Relaxed surfaces of RuGe2 (Cmce)

Miller indices refer to the conventional cell with roughly a = 10.6 Å, b = 8.4 Å, c = 8.6 Å. A slab's termination, or an adsorbate's site, needn't be the most stable one. Unless it was free, the lattice is the bulk crystal's, which may come from another functional.

A (101) slab (64 Ge and 32 Ru atoms), relaxed in r2SCAN:
96
Lattice="8.3457 0 0 0 13.6752 0 0 0 26.7552" pbc="T T F"
Ge 6.022 4.081 7.41
Ge 2.323 10.918 7.41
Ge 3.741 0.781 7.496
Ge 4.605 7.619 7.496
Ge 7.964 1.086 7.605
Ge 0.382 7.924 7.605
Ge 2.314 4.593 7.815
Ge 6.032 11.431 7.815
Ru 6.727 6.36 8.054
Ru 1.619 13.198 8.054
Ru 8.328 3.572 8.26
Ru 0.018 10.409 8.26
Ru 4.161 2.964 8.624
Ru 4.185 9.802 8.624
Ru 5.8 0.193 8.825
Ge 1.84 1.995 8.838
Ru 2.546 7.03 8.825
Ge 6.506 8.833 8.838
Ge 4.485 5.492 9.065
Ge 3.86 12.329 9.065
Ge 0.421 5.781 9.326
Ge 7.925 12.619 9.326
Ge 6.46 2.473 9.545
Ge 1.886 9.311 9.545
Ge 6.485 6.686 10.543
Ge 1.86 13.524 10.543
Ge 0.382 3.465 10.719
Ge 7.964 10.302 10.719
Ge 4.545 3.666 10.995
Ge 3.801 10.503 10.995
Ge 6.464 0.366 11.22
Ge 1.882 7.204 11.22
Ru 2.55 2.155 11.275
Ru 5.796 8.993 11.275
Ru 4.191 6.198 11.488
Ru 4.155 13.036 11.488
Ru 0.01 5.644 11.938
Ru 8.336 12.482 11.938
Ru 6.725 2.843 12.14
Ru 1.62 9.68 12.14
Ge 2.306 4.617 12.194
Ge 6.04 11.454 12.194
Ge 0.377 1.332 12.402
Ge 7.969 8.17 12.402
Ge 4.549 1.553 12.689
Ge 3.796 8.391 12.689
Ge 6.059 5.161 12.863
Ge 2.287 11.999 12.863
Ge 2.287 2.495 13.892
Ge 6.059 9.332 13.892
Ge 3.796 6.103 14.066
Ge 4.549 12.94 14.066
Ge 7.969 6.324 14.353
Ge 0.377 13.161 14.353
Ge 6.04 3.039 14.561
Ru 1.62 4.814 14.615
Ge 2.306 9.877 14.561
Ru 6.725 11.651 14.615
Ru 8.336 2.012 14.817
Ru 0.01 8.85 14.817
Ru 4.155 1.458 15.267
Ru 4.191 8.296 15.267
Ge 6.464 0.452 15.536
Ru 5.796 5.501 15.48
Ge 1.882 7.29 15.536
Ru 2.55 12.339 15.48
Ge 3.801 3.99 15.76
Ge 4.545 10.828 15.76
Ge 7.964 4.191 16.036
Ge 0.382 11.029 16.036
Ge 1.86 0.97 16.212
Ge 6.485 7.808 16.212
Ge 1.886 5.183 17.21
Ge 6.46 12.02 17.21
Ge 7.925 1.875 17.429
Ge 0.421 8.712 17.429
Ge 3.86 2.165 17.69
Ge 4.485 9.002 17.69
Ru 5.8 0.626 17.93
Ge 6.506 5.661 17.917
Ru 2.546 7.464 17.93
Ge 1.84 12.499 17.917
Ru 4.185 4.692 18.132
Ru 4.161 11.53 18.132
Ru 0.018 4.085 18.496
Ru 8.328 10.922 18.496
Ru 1.619 1.296 18.701
Ru 6.727 8.134 18.701
Ge 6.032 3.063 18.94
Ge 2.314 9.901 18.94
Ge 0.382 6.57 19.15
Ge 7.964 13.407 19.15
Ge 3.741 0.037 19.259
Ge 2.323 3.575 19.345
Ge 4.605 6.875 19.259
Ge 6.022 10.413 19.345

A (110) slab (32 Ge and 16 Ru atoms), relaxed in r2SCAN:
48
Lattice="6.7774 0 0 0 8.5398 0 0 0 26.5154" pbc="T T F"
Ge 3.911 6.196 7.407
Ge 0.567 4.72 7.458
Ge 0.888 0.466 7.593
Ge 4.352 2.335 7.735
Ru 6.159 6.936 8.046
Ru 3.337 8.49 8.212
Ru 2.765 4.238 8.582
Ru 6.767 2.644 8.703
Ge 1.768 6.586 8.832
Ge 5.218 4.606 9.001
Ge 5.52 0.473 9.284
Ge 2.277 1.91 9.423
Ge 6.41 6.587 10.509
Ge 3.162 8.103 10.637
Ge 3.416 3.815 10.945
Ge 0.12 1.942 11.085
Ru 1.923 5.827 11.246
Ru 5.905 4.272 11.407
Ru 5.331 0.003 11.829
Ru 2.518 1.564 12.006
Ge 4.325 6.219 12.112
Ge 1.013 8.107 12.278
Ge 1.284 3.818 12.617
Ge 4.82 2.32 12.718
Ge 2.179 6.22 13.797
Ge 5.715 4.722 13.898
Ge 5.986 0.433 14.238
Ge 2.674 2.32 14.403
Ru 4.481 6.976 14.509
Ru 1.668 8.537 14.686
Ru 1.094 4.268 15.109
Ru 5.076 2.712 15.27
Ge 0.101 6.598 15.43
Ge 3.583 4.724 15.571
Ge 3.837 0.437 15.878
Ge 0.589 1.953 16.007
Ge 4.722 6.63 17.092
Ge 1.479 8.067 17.232
Ge 1.781 3.934 17.514
Ge 5.231 1.953 17.683
Ru 0.232 5.896 17.812
Ru 4.234 4.302 17.933
Ru 3.662 0.05 18.304
Ru 0.84 1.604 18.47
Ge 2.647 6.205 18.78
Ge 6.111 8.073 18.922
Ge 3.088 2.344 19.109
Ge 6.432 3.82 19.057

A (313) slab (80 Ge and 40 Ru atoms), relaxed in r2SCAN:
120
Lattice="13.6102 0 0 4.1911 13.0171 0 0 0 26.1949" pbc="T T F"
Ge 6.585 1.433 7.558
Ge 8.743 3.872 7.624
Ge 10.962 10.79 7.853
Ge 6.507 11.276 8.135
Ru 4.334 1.824 8.428
Ge 11.791 7.571 8.398
Ge 6.981 8.543 8.469
Ru 6.488 3.697 8.639
Ge 10.418 0.515 8.726
Ru 8.654 10.365 8.659
Ru 12.188 12.755 8.697
Ge 3.976 4.203 8.816
Ge 13.117 2.869 9.004
Ge 7.394 5.888 9.037
Ge 9.501 12.708 8.976
Ru 10.635 3.123 9.125
Ru 9.173 7.478 9.14
Ge 10.526 5.52 9.176
Ru 12.973 5.297 9.336
Ge 1.921 5.833 9.302
Ru 12.76 9.695 9.276
Ge 8.316 2.139 9.491
Ge 15.254 9.893 9.477
Ge 4.7 12.155 9.534
Ge 4.93 8.182 9.817
Ge 10.405 9.372 10.096
Ge 13.766 7.606 10.287
Ge 2.918 2.287 10.358
Ru 16.007 12.207 10.441
Ge 13.536 11.721 10.459
Ru 0.569 1.377 10.636
Ru 2.656 7.849 10.638
Ru 6.243 10.203 10.606
Ge 5.699 4.812 10.733
Ge 11.673 1.637 10.918
Ge 14.524 3.994 10.943
Ge 7.125 0.29 10.995
Ge 8.578 11.126 10.972
Ge 3.689 10.187 11.146
Ru 6.809 7.122 11.2
Ru 4.665 0.634 11.32
Ru 3.247 4.794 11.308
Ge 9.742 3.476 11.44
Ge 6.473 12.752 11.437
Ru 7.036 2.792 11.525
Ge 9.371 7.294 11.545
Ge 12.59 5.694 11.809
Ge 12.447 9.619 11.762
Ge 4.425 6.816 12.137
Ge 4.636 2.94 12.368
Ge 7.879 5.11 12.409
Ge 7.568 9.152 12.51
Ru 10.052 9.782 12.577
Ge 14.805 12.794 12.567
Ge 13.451 2.335 12.815
Ru 13.844 7.749 12.826
Ru 12.411 11.936 12.808
Ru 10.37 5.411 12.879
Ge 5.437 10.822 13.031
Ge 8.559 1.508 13.126
Ge 16.213 8.544 13.069
Ge 9.916 12.247 13.164
Ru 14.402 4.641 13.316
Ru 10.928 2.303 13.369
Ge 11.32 7.717 13.38
Ru 16.552 11.133 13.387
Ru 1.11 0.27 13.618
Ge 14.158 10.275 13.628
Ge 3.593 0.9 13.684
Ge 3.282 4.943 13.786
Ge 6.525 7.112 13.827
Ge 6.736 3.236 14.058
Ge 12.324 0.433 14.433
Ge 12.182 4.358 14.386
Ge 1.791 2.758 14.65
Ru 4.126 7.26 14.67
Ge 15.03 6.576 14.755
Ge 8.88 10.317 14.758
Ru 7.914 5.258 14.887
Ru 6.497 9.418 14.875
Ru 4.353 2.93 14.995
Ge 11.664 12.882 15.049
Ge 4.037 9.762 15.2
Ge 6.775 11.943 15.223
Ge 10.247 6.058 15.252
Ge 13.099 8.415 15.276
Ge 5.463 5.24 15.462
Ru 8.506 2.203 15.557
Ru 10.593 8.675 15.559
Ru 9.11 12.866 15.589
Ge 15.427 11.348 15.736
Ge 8.244 7.765 15.837
Ru 12.956 10.862 15.754
Ge 11.006 2.446 15.908
Ge 0.757 0.68 16.099
Ge 6.232 1.87 16.378
Ge 9.518 0.159 16.718
Ge 2.846 7.913 16.704
Ge 10.653 10.914 16.661
Ru 12.012 0.357 16.919
Ge 9.241 4.219 16.893
Ru 11.799 4.755 16.859
Ge 14.245 4.532 17.019
Ru 1.989 2.574 17.054
Ru 14.137 6.929 17.07
Ge 3.768 4.164 17.157
Ge 11.655 7.183 17.191
Ge 5.852 10.361 17.219
Ge 7.186 5.849 17.379
Ge 14.354 9.537 17.469
Ru 16.775 10.314 17.498
Ru 6.699 12.704 17.536
Ru 4.674 6.355 17.556
Ge 4.181 1.509 17.726
Ge 12.981 2.481 17.797
Ru 6.828 8.228 17.767
Ge 8.846 11.793 18.06
Ge 4.391 12.279 18.342
Ge 2.418 6.18 18.571
Ge 4.576 8.619 18.637

A (112) slab (48 Ge and 24 Ru atoms), relaxed in r2SCAN:
72
Lattice="6.7774 0 0 3.2779 15.6818 0 0 0 26.709" pbc="T T F"
Ge 5.297 3.322 8.343
Ge 5.749 6.885 8.272
Ge 7.261 12.244 8.429
Ge 6.567 9.342 8.733
Ge 4.232 9.987 8.74
Ru 0.791 2.992 8.997
Ge 5.468 13.774 9.134
Ge 2.854 1.693 9.177
Ge 3.432 6.411 9.158
Ru 8.682 10.48 9.169
Ru 7.917 7.334 9.359
Ru 3.253 14.564 9.684
Ru 3.616 3.96 9.947
Ge 1.282 5.02 10.185
Ge 3.513 12.214 10.17
Ru 5.885 11.171 10.408
Ge 0.472 1.116 10.494
Ru 5.057 8.135 10.555
Ge 2.63 8.71 10.783
Ru 5.98 15.56 10.825
Ge 5.988 3.486 10.873
Ge 8.418 15.401 11.281
Ge 4.774 5.783 11.494
Ge 8.173 11.015 11.496
Ge 6.657 13.307 11.648
Ge 3.846 2.034 11.684
Ge 7.186 7.303 11.663
Ru 9.16 13.181 12.349
Ge 2.649 4.37 12.435
Ge 6.013 9.623 12.385
Ru 6.939 4.993 12.617
Ge 4.546 11.895 12.587
Ru 6.123 1.867 12.775
Ge 1.714 0.913 12.851
Ge 3.956 8.036 12.977
Ru 8.411 9.097 13.15
Ru 5.144 14.155 13.559
Ge 9.599 15.217 13.732
Ru 4.154 5.704 13.934
Ge 1.785 6.657 13.858
Ru 3.338 2.577 14.092
Ge 9.009 11.357 14.122
Ge 0.851 3.2 14.274
Ge 7.542 13.629 14.324
Ru 4.395 10.072 14.36
Ge 3.091 0.268 15.046
Ge 6.431 5.537 15.025
Ge 6.898 9.945 15.061
Ge 5.503 1.787 15.215
Ge 5.382 12.237 15.213
Ge 5.137 7.852 15.428
Ge 4.289 4.085 15.836
Ru 7.574 7.693 15.884
Ge 4.148 14.542 15.926
Ge 3.028 6.454 16.215
Ru 8.498 15.118 16.154
Ru 7.67 12.082 16.301
Ge 2.218 2.551 16.524
Ge 3.265 11.038 16.539
Ru 6.661 3.61 16.762
Ru 3.525 8.688 17.025
Ru 2.36 0.236 17.35
Ge 7.423 5.878 17.532
Ru 4.873 12.773 17.54
Ge 6.845 1.159 17.551
Ge 8.087 9.479 17.575
Ru 2.709 4.578 17.712
Ge 9.323 13.266 17.969
Ge 6.988 13.91 17.976
Ge 6.294 11.009 18.28
Ge 4.528 0.686 18.437
Ge 4.98 4.249 18.366

A (131) slab (64 Ge and 32 Ru atoms), relaxed in r2SCAN:
96
Lattice="10.9024 0 0 -1.4571 13.5973 0 0 0 24.658" pbc="T T F"
Ge 4.8 12.65 7.549
Ge 0.929 9.98 7.55
Ge 1.283 1.059 7.716
Ru 7.07 4.167 7.931
Ru 6.262 10.742 7.886
Ru -0.216 12.183 7.874
Ge 8.572 2.161 8.031
Ge 6.159 6.486 7.97
Ge 8.602 11.02 8.041
Ge 2.209 12.119 8.07
Ge 9.468 4.636 8.163
Ru 3.387 9.934 8.381
Ge 7.564 8.599 8.493
Ge 4.165 0.955 8.834
Ru 2.882 3.021 8.834
Ge 1.07 4.607 8.818
Ge -0.117 6.868 8.937
Ge 4.026 7.461 8.919
Ru 6.623 1.083 9.018
Ru -0.157 2.496 9.13
Ru -0.868 9.203 9.147
Ge 5.323 3.427 9.371
Ge 1.615 8.75 9.769
Ge 5.416 9.602 9.83
Ge 6.325 12.265 9.763
Ge -1.175 13.257 9.778
Ge 7.535 5.201 10.05
Ru 2.127 6.262 10.287
Ge 8.918 1.088 10.384
Ru 1.37 12.983 10.361
Ru 6.4 7.379 10.496
Ge 2.905 11.01 10.516
Ge 1.937 1.735 10.597
Ge 8.887 7.473 10.713
Ru 10.121 5.137 10.752
Ge 3.995 13.34 10.876
Ge 3.397 4.054 11.115
Ge 9.208 10.21 11.243
Ge 6.661 2.091 11.52
Ru 8.083 12.485 11.473
Ge -0.219 2.859 11.642
Ge 4.319 6.555 11.574
Ru 0.884 10.164 11.737
Ru 5.817 4.478 11.756
Ru 5.134 11.267 11.812
Ge -0.318 12.386 12.125
Ge 8.284 4.097 12.279
Ge 1.186 5.105 12.333
Ge 1.871 7.808 12.325
Ge 5.675 8.816 12.379
Ge 3.374 0.527 12.532
Ru 8.825 1.646 12.846
Ru 2.172 2.749 12.921
Ru 8.142 8.435 12.902
Ge 3.276 10.053 13.016
Ge 9.64 6.358 13.084
Ge 7.297 10.822 13.138
Ru 5.876 0.428 13.185
Ge 4.751 2.703 13.415
Ge -0.341 8.859 13.543
Ge 8.507 13.17 13.782
Ge 5.072 5.439 13.945
Ru 3.838 7.776 13.906
Ge 0.151 1.902 14.142
Ge 1.119 11.178 14.061
Ru 7.559 5.534 14.162
Ge 5.041 11.824 14.274
Ru 0.23 13.527 14.297
Ru 0.93 6.651 14.371
Ge 6.424 7.712 14.608
Ge 8.543 3.311 14.828
Ge 7.634 0.647 14.895
Ge 1.442 4.162 14.889
Ge 2.775 13.253 14.88
Ge 8.635 9.486 15.287
Ru 3.924 3.709 15.511
Ru 3.214 10.417 15.528
Ru 7.336 11.829 15.64
Ge 9.933 5.452 15.739
Ge 3.174 6.044 15.721
Ge 1.987 8.306 15.84
Ru 0.175 9.892 15.824
Ge -1.108 11.958 15.824
Ge 6.395 4.314 16.165
Ru 10.572 2.979 16.277
Ge 4.49 8.276 16.495
Ge 0.848 0.794 16.588
Ge 5.356 1.893 16.617
Ge 5.387 10.751 16.627
Ge 7.8 6.426 16.688
Ru 6.889 8.746 16.727
Ru 3.272 0.729 16.784
Ru 7.697 2.171 16.772
Ge 1.773 11.854 16.942
Ge 9.159 0.263 17.109
Ge 2.128 2.933 17.108

A (111) slab (32 Ge and 16 Ru atoms), relaxed in r2SCAN with the first 20 atoms held:
48
Lattice="6.7774 0 0 1.639 10.7785 0 0 0 24.7864" pbc="T T F"
Ge 5.056 0.429 10.557
Ge 3.397 3.907 10.565
Ge 8.08 8.925 11.047
Ge 2.487 6.519 11.097
Ru 0.748 0.509 11.178
Ru 4.957 5.898 11.178
Ge 1.266 2.891 11.884
Ge 4.557 10.188 11.881
Ru 3.559 1.839 12.007
Ge 7.126 5.499 12.42
Ge 5.949 7.91 12.366
Ge 5.966 1.61 12.947
Ge 4.79 4.021 12.892
Ru 1.579 7.68 13.306
Ge 3.872 6.629 13.428
Ge 2.221 10.11 13.431
Ru 6.959 3.622 14.134
Ru 4.39 9.011 14.134
Ge 2.651 3.001 14.216
Ge 3.836 0.594 14.266
Ge 6.496 8.32 7.506
Ge 1.812 9.929 7.593
Ge 1.473 5.599 7.84
Ge 2.186 3.264 8.241
Ge 5.647 10.678 8.17
Ru 1.717 0.826 8.258
Ru 1.815 7.712 8.946
Ru 4.328 2.268 9.02
Ge 4.275 7.058 9.008
Ge 5.498 4.52 9.072
Ge 6.796 2.208 9.379
Ge 3.516 9.578 9.559
Ru 5.833 8.737 10.03
Ru 0.95 4.774 10.144
Ge 1.774 5.581 14.705
Ge 6.849 9.104 14.737
Ru 4.222 4.789 15.218
Ru 6.123 0.751 15.274
Ge 3.361 10.671 15.84
Ge 5.157 7.311 15.893
Ru 3.146 1.843 16.217
Ge 5.3 2.818 16.297
Ge 6.526 5.112 16.283
Ru 7.678 7.312 16.273
Ge 0.94 2.703 16.623
Ge 3.027 6.179 16.932
Ru 3.384 8.553 17.024
Ge 8.002 9.68 16.975

A (132) slab (80 Ge and 40 Ru atoms), relaxed in r2SCAN:
120
Lattice="10.9024 0 0 4.6515 15.3306 0 0 0 25.6655" pbc="T T F"
Ge 7.595 9.022 7.227
Ge 2.089 0.164 7.397
Ge 5.938 11.043 7.44
Ge 1.585 3.909 7.612
Ge 3.11 9.182 7.631
Ru 9.109 2.03 7.95
Ru 11.214 5.841 7.939
Ru 13.117 14.272 7.884
Ge 8.88 6.639 7.96
Ge 8.744 12.91 8.013
Ru 6.362 13.297 8.211
Ge 5.01 1.497 8.329
Ge 6.413 7.011 8.418
Ru 12.023 10.072 8.579
Ge 9.51 10.189 8.575
Ru 2.513 2.067 8.757
Ge 9.644 4.225 8.814
Ge 10.864 14.633 8.828
Ge 7.051 2.871 8.949
Ru 5.283 9.156 8.893
Ru 4.391 6.014 9.209
Ge 10.83 7.998 9.166
Ge 12.605 12.353 9.238
Ge 14.993 13.773 9.321
Ge 10.967 1.924 9.489
Ge 1.995 6.3 9.608
Ge 8.495 0.524 9.685
Ru 7.49 5.268 9.802
Ru 8.19 8.357 9.891
Ge 5.43 11.504 9.947
Ge 13.97 10.163 10.028
Ru 10.141 12.254 9.962
Ge 6.339 15.2 9.98
Ge 3.379 3.967 10.172
Ru 11.729 4.156 10.397
Ge 7.665 12.899 10.463
Ge 4.018 7.794 10.735
Ru 6.279 1.091 10.783
Ge 3.803 1.315 10.857
Ru 12.448 8.378 11.1
Ge 8.7 10.535 11.147
Ru 10.476 0.06 11.261
Ge 5.369 5.411 11.318
Ge 6.258 9.172 11.259
Ru 14.404 12.302 11.301
Ge 9.385 4.721 11.468
Ge 9.76 14.33 11.461
Ge 6.975 3.351 11.579
Ge 10.017 8.244 11.724
Ge 7.59 6.832 11.794
Ge 11.866 12.594 11.829
Ge 10.735 2.444 12.095
Ge 11.623 6.122 12.066
Ru 6.508 11.503 12.238
Ru 7.219 14.591 12.23
Ge 8.289 1.058 12.264
Ru 4.545 3.214 12.361
Ge 13.207 10.311 12.522
Ge 2.065 3.834 12.634
Ru 10.698 10.494 12.706
Ru 5.274 7.377 12.959
Ge 13.906 14.037 13.032
Ge 2.764 7.559 13.143
Ru 11.427 14.657 13.304
Ge 3.031 1.482 13.401
Ru 8.752 3.28 13.435
Ru 9.464 6.367 13.428
Ge 0.585 0.096 13.57
Ge 4.349 11.748 13.6
Ge 4.106 5.276 13.837
Ge 5.955 9.627 13.942
Ge 8.381 11.039 13.871
Ge 8.997 14.52 14.086
Ge 6.212 3.54 14.204
Ge 6.587 13.15 14.197
Ge 10.603 12.459 14.347
Ru 0.844 2.48 14.404
Ru 12.47 5.568 14.365
Ge 9.713 8.699 14.406
Ge 7.272 7.336 14.518
Ru 3.523 9.493 14.566
Ge 7.517 1.225 14.808
Ru 5.041 1.449 14.883
Ge 11.954 10.076 14.931
Ge 8.306 4.971 15.203
Ru 4.242 13.714 15.269
Ge 12.592 13.903 15.494
Ge 12.904 7.707 15.638
Ge 9.632 2.671 15.685
Ru 5.83 5.617 15.704
Ge 10.541 6.367 15.719
Ru 7.781 9.514 15.775
Ru 8.481 12.602 15.864
Ge 2.825 2.015 15.98
Ge 13.977 11.571 16.057
Ge 0.353 0.616 16.176
Ge 11.881 4.098 16.345
Ge 3.367 5.517 16.428
Ge 5.142 9.873 16.5
Ru 11.58 11.856 16.456
Ge 8.921 14.999 16.717
Ge 5.107 3.237 16.837
Ru 10.689 8.714 16.772
Ru 8.807 0.473 16.908
Ge 6.328 13.645 16.851
Ge 6.461 7.681 17.091
Ru 3.948 7.799 17.087
Ge 9.559 10.859 17.248
Ge 6.31 1.043 17.337
Ru 9.61 4.574 17.454
Ru 2.212 0.51 17.716
Ge 7.228 4.961 17.653
Ge 7.092 11.231 17.705
Ru 4.757 12.029 17.726
Ru 2.855 3.598 17.781
Ge 12.862 8.688 18.034
Ge 14.386 13.961 18.053
Ge 10.033 6.827 18.226
Ge 9.231 2.376 18.269
Ge 8.376 8.848 18.439

A (001) slab (32 Ge and 16 Ru atoms), relaxed in r2SCAN with the first 24 atoms held:
48
Lattice="6.7774 0 0 -1.639 6.5763 0 0 0 30.3818" pbc="T T F"
Ru 4.148 5.309 11.48
Ge 3.872 2.76 11.872
Ge 1.741 4.424 11.872
Ge 5.949 1.136 12.239
Ge -0.336 6.048 12.239
Ru 1.579 2.021 12.631
Ge 5.056 4.267 13.749
Ge 2.918 5.938 13.749
Ru 4.39 1.865 14.19
Ru 0.748 4.711 14.19
Ge 2.221 0.638 14.632
Ge 0.082 2.309 14.632
Ru 3.559 4.555 15.75
Ge 5.475 0.529 16.142
Ge -0.811 5.44 16.142
Ge 3.397 2.152 16.509
Ge 1.266 3.817 16.509
Ru 0.99 1.267 16.901
Ge 4.79 3.926 18.018
Ge 2.651 5.597 18.018
Ru 4.957 1.423 18.46
Ru 0.182 5.154 18.46
Ge 2.487 0.979 18.902
Ge 0.349 2.65 18.902
Ru 3.585 4.589 7.389
Ge 5.519 0.533 7.645
Ge -0.817 5.484 7.645
Ge 3.377 2.09 7.851
Ge 1.211 3.783 7.851
Ru 1.039 1.329 8.409
Ge 4.777 3.905 9.472
Ge 2.634 5.58 9.472
Ru 4.989 1.419 9.943
Ru 0.171 5.184 9.943
Ge 2.52 1.001 10.345
Ge 0.362 2.688 10.345
Ru 4.122 5.276 19.98
Ge 3.876 2.777 20.426
Ge 1.757 4.432 20.426
Ge 5.925 1.067 20.772
Ge -0.398 6.007 20.772
Ru 1.576 2.017 21.16
Ge 4.913 4.26 22.437
Ge 2.946 5.797 22.437
Ru 4.386 1.729 22.565
Ru 0.617 4.673 22.565
Ge 2.275 0.503 23.044
Ge -0.062 2.329 23.044

A (201) slab (48 Ge and 24 Ru atoms), relaxed in r2SCAN:
72
Lattice="8.3457 0 0 -4.1729 10.0722 0 0 0 28.2272" pbc="T T F"
Ge 0.563 9.477 7.372
Ge -3.669 9.6 7.374
Ru 0.043 1.842 7.858
Ge 2.376 1.209 8.224
Ru -1.539 8.622 8.268
Ge -2.261 6.285 8.416
Ge 2.317 6.878 8.629
Ge 6.081 1.931 8.684
Ru 2.57 9.597 8.742
Ge 3.871 3.189 9.266
Ru 0.034 6.077 9.388
Ge -0.386 3.574 9.541
Ge 4.479 8.13 9.517
Ge 0.468 8.506 9.768
Ru 4.19 5.613 9.887
Ru 1.586 2.133 10.441
Ge 1.906 4.725 10.444
Ge -1.856 9.787 10.5
Ge 6.063 0.462 10.971
Ge -1.871 5.459 10.962
Ru 5.776 3.067 11.056
Ru 4.195 9.616 11.547
Ge 3.762 1.784 11.711
Ge 0.406 6.761 11.767
Ge -0.384 2.073 11.915
Ge 4.564 7.059 11.937
Ru 0.027 9.261 12.157
Ru 2.569 5.727 12.694
Ge 2.319 8.374 12.737
Ge 1.87 3.319 12.763
Ge 6.472 4.046 13.242
Ge -2.281 9.118 13.193
Ru -1.611 6.692 13.286
Ru 4.169 3.183 13.818
Ge 7.962 0.346 13.979
Ge 0.378 5.326 14.056
Ge 3.795 0.66 14.171
Ge 4.556 5.64 14.248
Ru 0.004 2.803 14.409
Ru 1.611 9.366 14.941
Ge 6.047 1.94 14.985
Ge 2.281 6.94 15.034
Ru 1.604 0.259 15.533
Ge 2.303 2.667 15.465
Ge -2.319 7.684 15.49
Ru -0.027 6.797 16.07
Ge 4.557 3.913 16.312
Ge 3.781 8.999 16.29
Ge 0.411 4.202 16.516
Ge -0.406 9.297 16.46
Ru 4.151 6.442 16.68
Ru 6.742 2.919 17.171
Ge 6.044 0.527 17.265
Ge -1.89 5.524 17.256
Ge 1.856 6.272 17.727
Ge 2.267 1.261 17.783
Ru 2.587 3.853 17.786
Ru -0.017 0.373 18.34
Ge -0.468 7.552 18.459
Ge 4.558 2.412 18.686
Ge 3.867 7.929 18.71
Ru -0.034 9.981 18.84
Ge 0.302 2.797 18.961
Ge 6.437 4.056 19.543
Ru -2.57 6.462 19.485
Ge -2.317 9.181 19.598
Ge 2.261 9.773 19.811
Ge 1.796 4.777 20.003
Ru 1.539 7.436 19.96
Ru 4.13 4.144 20.369
Ge 3.669 6.458 20.854
Ge -0.563 6.581 20.855

A (331) slab (80 Ge and 40 Ru atoms), relaxed in r2SCAN:
120
Lattice="6.7774 0 0 1.639 26.4499 0 0 0 27.8273" pbc="T T F"
Ge 0.435 3.03 7.367
Ge 3.822 4.323 7.717
Ru 0.084 0.754 8.108
Ru 2.576 2.215 8.36
Ge 3.896 26.185 8.401
Ru 6.058 4.92 8.527
Ge 0.828 6.99 8.599
Ge 5.075 2.294 8.687
Ge 5.405 24.26 8.807
Ru 3.291 6.349 9.073
Ge 1.682 4.4 9.184
Ge 4.343 8.724 9.233
Ge 7.33 11.072 9.546
Ge 3.903 12.493 9.85
Ge 1.726 25.6 9.932
Ge 6.728 21.159 10.139
Ge 5.473 6.558 10.273
Ru 6.739 8.78 10.264
Ge 3.398 1.052 10.426
Ru 6.997 23.524 10.413
Ru 2.743 10.325 10.531
Ge 6.346 3.818 10.728
Ru 6.152 13.045 10.674
Ge 7.688 15.11 10.718
Ge 2.618 23.213 10.685
Ge 2.244 7.874 10.763
Ru 4.22 25.023 10.869
Ru 5.878 1.35 10.972
Ge 5.193 10.578 11.041
Ru 3.366 14.491 11.229
Ru 1.896 2.915 11.252
Ge 3.144 5.278 11.295
Ge 1.761 12.516 11.346
Ge 4.368 16.9 11.287
Ge 7.457 19.112 11.312
Ge 6.498 25.575 11.786
Ge 3.881 20.667 11.894
Ge 1.261 0.562 11.986
Ge 4.309 3.051 12.179
Ru 6.804 16.942 12.301
Ge 6.882 7.46 12.371
Ge 5.553 14.747 12.393
Ru 2.794 18.541 12.514
Ru 6.118 21.33 12.55
Ru 5.315 5.381 12.554
Ge 3.401 9.299 12.711
Ge 0.994 4.836 12.844
Ge 2.306 16.084 12.848
Ge 7.623 23.348 12.809
Ge 6.382 12.1 12.968
Ge 5.295 18.8 13.046
Ru 2.507 6.847 13.143
Ru 3.316 22.788 13.079
Ru 5.887 9.642 13.301
Ge 1.69 20.688 13.331
Ge 4.338 25.137 13.371
Ge 5.726 1.144 13.499
Ru 1.896 11.177 13.504
Ge 3.168 13.498 13.471
Ge 2.178 2.615 13.791
Ge 4.821 7.388 14.036
Ge 1.273 8.859 14.328
Ru 6.742 25.276 14.324
Ge 5.47 22.955 14.356
Ru 1.112 0.36 14.526
Ge 4.3 11.315 14.456
Ge 6.948 15.765 14.496
Ru 4.492 3.156 14.684
Ru 5.322 13.665 14.749
Ge 3.343 17.653 14.782
Ge 2.256 24.353 14.859
Ge 6.005 5.167 14.983
Ge 1.015 13.105 15.018
Ge 6.332 20.369 14.98
Ge 3.598 0.704 15.116
Ru 1.684 4.622 15.273
Ru 2.52 15.123 15.278
Ru 5.844 17.912 15.313
Ge 3.085 21.706 15.435
Ge 6.894 2.543 15.456
Ru 1.834 19.511 15.526
Ge 2.69 6.952 15.648
Ge 5.738 9.441 15.841
Ge 4.757 15.786 15.934
Ge 2.14 10.878 16.042
Ge 3.855 4.725 16.532
Ge 1.181 17.341 16.515
Ge 4.27 19.553 16.54
Ge 6.877 23.937 16.481
Ru 5.103 7.088 16.575
Ru 5.272 21.962 16.599
Ge 3.445 25.875 16.786
Ru 1.121 8.653 16.855
Ru 4.418 11.43 16.958
Ge 4.755 2.128 17.064
Ge 0.653 6.185 17.099
Ge 6.02 13.24 17.142
Ge 7.727 21.343 17.109
Ru 2.486 23.408 17.153
Ru 5.895 26.128 17.297
Ge 3.601 8.951 17.401
Ru 1.641 12.929 17.415
Ru 0.26 1.223 17.564
Ge 1.526 3.445 17.555
Ge 1.91 15.294 17.688
Ge 6.912 10.853 17.895
Ge 4.735 23.96 17.977
Ge 8.086 25.381 18.281
Ge 2.656 1.279 18.594
Ge 5.317 5.603 18.644
Ru 3.708 3.654 18.754
Ge 3.233 12.193 19.02
Ge 1.924 7.709 19.14
Ge 6.171 3.013 19.229
Ru 0.941 5.083 19.3
Ge 4.742 10.268 19.426
Ru 4.423 7.788 19.467
Ru 6.915 9.249 19.719
Ge 3.177 5.68 20.11
Ge 6.564 6.973 20.46
